Relaxed surfaces of Zn4As2Se (I-42d)

Miller indices refer to the conventional cell with roughly a = 8.9 Å, c = 9.0 Å. A slab's termination, or an adsorbate's site, needn't be the most stable one. Unless it was free, the lattice is the bulk crystal's, which may come from another functional.

A (103) slab (16 As, 8 Se and 32 Zn atoms), relaxed in r2SCAN+rVV10 with the first 21 atoms held:
56
Lattice="9.0707 0 0 4.5353 14.2397 0 0 0 24.653" pbc="T T F"
As 6.803 4.068 10.792
Zn 4.819 5.377 10.806
Se 9.071 7.431 10.852
As 5.875 9.908 11.187
Se 9.071 12.384 11.521
Zn 0.284 0.199 11.568
As 2.268 1.508 11.582
Zn 7.121 8.13 12.154
Zn 4.252 0.435 12.332
Zn 11.02 7.588 12.321
As 3.196 5.574 12.525
Zn 1.949 3.561 12.728
Zn 4.252 10.714 12.718
Zn 7.121 3.018 12.895
As 11.338 9.64 13.467
Zn 9.354 10.949 13.482
Se 4.535 13.004 13.528
As 5.875 1.241 13.862
Se 9.071 3.717 14.197
Zn 4.819 5.772 14.243
As 6.803 7.081 14.258
As 8.248 8.306 6.879
Zn 7.463 10.412 7.348
Zn 6.362 7.597 7.964
Zn 3.605 0.16 8.109
Se 4.505 2.228 8.054
As 6.776 12.544 8.055
As 10.041 4.104 8.192
Zn 2.688 5.576 8.348
As 11.342 10.426 8.412
Zn 4.628 13.335 8.561
Zn 9.622 8.817 8.88
Se 4.367 7.061 9.039
Zn 2.416 2.729 9.52
Zn 6.4 2.085 9.559
Zn 3.974 9.623 9.787
Zn 8.787 5.133 9.942
As 7.586 0.017 9.955
Zn 10.939 12.136 9.971
Zn 7.133 11.687 10.318
Zn 11.665 13.733 14.913
Zn 6.515 13.231 15.042
Zn 8.804 6.119 15.15
As 7.684 11.125 15.157
Zn 4.188 1.975 15.431
Zn 1.08 2.119 15.491
Zn 6.416 9.102 15.466
Zn 11.567 8.425 15.559
Se 4.712 4.273 16.18
Zn 9.512 11.89 16.393
As 2.479 0.728 16.588
Zn 2.799 5.48 16.569
As 10.17 6.981 16.85
Se 4.515 9.027 16.931
Zn 12.588 11.091 16.892
As 11.381 13.025 17.179
